Relaxed structures from a DFT study of the aqueous cleavage of the Si-O bond of Si(CH2NH2)(OH)2-OSiH3 (a cluster model of a low-k film or a silane's monolayer) by OH⁻; 3 further explicit waters

They can include metastable forms and fragments. Learned potentials proposed many of the starting structures.

The reactants' complex (1 C, 16 H, 1 N, 7 O and 2 Si atoms, charge -1, singlet), relaxed in B3LYP-D4 in a continuum of water:
27
pbc="F F F"
N -1.021 1.28 -1.955
C -1.046 -0.179 -1.691
Si 0.325 -0.695 -0.51
O 0.335 0.198 0.816
O 1.774 -0.647 -1.332
O 0.129 -2.308 -0.197
Si -0.332 -3.415 0.919
O 1.756 2.438 0.663
O -1.838 1.587 1.434
O 1.627 2.056 -2.14
O 1.225 -0.79 3.1
H -1.315 1.786 -1.117
H -1.696 1.525 -2.682
H -2.027 -0.521 -1.304
H -0.891 -0.709 -2.646
H 0.443 -1.132 3.556
H 1.951 0.245 -1.707
H 0.856 -3.982 1.604
H -1.231 -2.807 1.933
H -1.055 -4.509 0.226
H 1.181 3.147 0.986
H -2.596 1.012 1.252
H -1.037 1.033 1.196
H 1.755 2.358 -1.213
H 0.642 1.855 -2.182
H 1.212 1.599 0.757
H 0.875 -0.425 2.233

The products' complex (1 C, 16 H, 1 N, 7 O and 2 Si atoms, charge -1, singlet), relaxed in B3LYP-D4 in a continuum of water:
27
pbc="F F F"
N -0.998 -0.978 0.682
C -0.108 -1.859 -0.138
Si 1.105 -0.907 -1.252
O 2.089 0.013 -0.407
O 1.871 -2.06 -2.181
O -1.56 1.153 -0.864
Si -2.962 1.853 -1.228
O 2.756 -0.76 1.99
O 0.6 2.14 0.44
O 0.418 0.536 2.717
O 0.183 -0.105 -2.368
H -1.386 -0.173 0.101
H -0.486 -0.534 1.473
H -0.757 -2.486 -0.769
H 0.43 -2.532 0.547
H -1.782 -1.501 1.086
H 2.69 -2.426 -1.816
H -2.956 3.329 -0.978
H -4.107 1.306 -0.431
H -3.343 1.68 -2.665
H 3.582 -0.309 2.22
H -0.25 1.901 -0.017
H 1.225 1.437 0.115
H 1.284 0.077 2.607
H 0.447 1.237 2.022
H 2.547 -0.473 1.038
H -0.534 0.443 -1.923

An intermediate (1 C, 16 H, 1 N, 7 O and 2 Si atoms, charge -1, singlet), relaxed in B3LYP-D4 in a continuum of water:
27
pbc="F F F"
N 0.121 1.585 -1.448
C -0.849 0.489 -1.257
Si -1.3 -0.008 0.526
O -2.762 0.597 1.15
O -0.31 -1.084 1.417
O -0.419 1.353 1.267
Si 0.872 1.506 2.234
O -2.187 -1.463 -0.069
O -0.42 -3.176 -1.328
O 1.874 -1.87 -0.172
O 2.557 0.477 -1.443
H -0.018 2.047 -2.348
H -0.002 2.29 -0.721
H -1.818 0.716 -1.745
H -0.471 -0.41 -1.771
H -2.619 1.438 1.605
H -0.652 -1.99 1.392
H 2.093 0.839 1.703
H 1.19 2.955 2.374
H 0.64 0.976 3.609
H -2.99 -1.253 -0.564
H -1.102 -2.583 -0.925
H 0.428 -2.778 -1.041
H 2.158 -1.053 -0.65
H 1.211 -1.544 0.474
H 3.125 0.986 -0.846
H 1.65 0.958 -1.421

An intermediate (1 C, 16 H, 1 N, 7 O and 2 Si atoms, charge -1, singlet), relaxed in B3LYP-D4 in a continuum of water:
27
pbc="F F F"
N -1.922 -1.359 1.047
C -0.801 -2.004 0.299
Si 0.214 -0.777 -0.778
O 0.892 0.462 0.046
O 0.212 -0.913 -2.475
O -1.449 0.198 -1.03
Si -1.663 1.801 -1.018
O 3.062 -0.006 1.43
O -0.332 0.62 2.359
O 2.189 2.358 -1.207
O 1.613 -1.876 -0.8
H -2.545 -2.025 1.517
H -2.452 -0.781 0.377
H -1.234 -2.794 -0.334
H -0.156 -2.494 1.041
H -1.531 -0.697 1.751
H -0.567 -0.465 -2.832
H -1.55 2.428 0.329
H -3.038 2.12 -1.509
H -0.72 2.534 -1.916
H 3.805 0.05 0.813
H 0.167 0.623 1.475
H 0.293 0.246 2.997
H 1.662 1.629 -0.745
H 1.533 2.823 -1.746
H 2.24 0.165 0.862
H 2.077 -1.864 0.048
